Computed properties of Ti8Ru3Ag (P4/mmm)

Ti8Ru3Ag was modelled from Ti8Co3Ag (P4/mmm; itself a constructed crystal) by replacing Co by Mn, then replacing Mn by Ru.

Method
We optimised the atoms and lattice with plane-wave r2SCAN in our DFT code, keeping the symmetry. For comparison we relaxed it with the hybrid HSE06 (our DFT code) and PBEsol (our DFT code).

Computing times, on virtual CPUs of a shared AMD EPYC server
Method | k-points | One run
r2SCAN (our DFT code) | 12×12×2 | 88 s on 1 CPU
PBEsol (our DFT code) | 12×12×2 | 54 s on 1 CPU
SCAN+rVV10 (VASP) | 12×12×2 | not given
r2SCAN (our DFT code, second run) | 12×12×2 | 62 s on 1 CPU
HSE12s (our DFT code) | 11×11×2 | 49 s on 8 CPUs
HSE06 (our DFT code) | 11×11×2 | 49 s on 8 CPUs
One run is the wall time to compute the 12-atom cell from scratch, at fixed geometry with those k-points, plus any analysis of its bands, orbitals and charges, which differs between methods.

HSE06 tends to make a metal's bands too wide and its moments too large, so a GGA is often nearer to measurement. The density of states is a broadened average over interpolated bands, and can be 20% or more from the value at the Fermi level itself.

Structure
The crystal is tetragonal (P4/mmm). Its primitive cell in POSCAR format:
Ti8Ru3Ag
1.0
3.0547 0 0
0 3.0547 0
0 0 20.1786
Ti Ru Ag
8 3 1
Direct
0 0 0.1648
0 0 0.8352
0 0 0.3154
0 0 0.6846
0.5 0.5 0.075
0.5 0.5 0.925
0.5 0.5 0.4048
0.5 0.5 0.5952
0 0 0
0.5 0.5 0.2395
0.5 0.5 0.7605
0 0 0.5

Properties
Formation energy (eV/atom): r2SCAN gives −0.433, HSE06 gives −0.492, PBEsol gives −0.404
Volume per atom (Å³): r2SCAN gives 15.69, HSE06 gives 15.63, PBEsol gives 15.28
Bulk modulus (GPa): r2SCAN gives 154, HSE06 gives 157, PBEsol gives 159
Density of states within 0.4 eV of E_F (states/eV per atom): r2SCAN gives 0.85, HSE06 gives 0.59, PBEsol gives 0.90
Shear modulus (GPa): r2SCAN gives 79, HSE06 gives 85, PBEsol gives 80
Debye temperature from elasticity (K): r2SCAN gives 444, HSE06 gives 461, PBEsol gives 446

It has no band gap in r2SCAN, and the states at the Fermi level are mainly Ti d. It has none in HSE12s or HSE06 either.

Stability
At 0 K, PBEsol finds no imaginary vibration at the zone centre.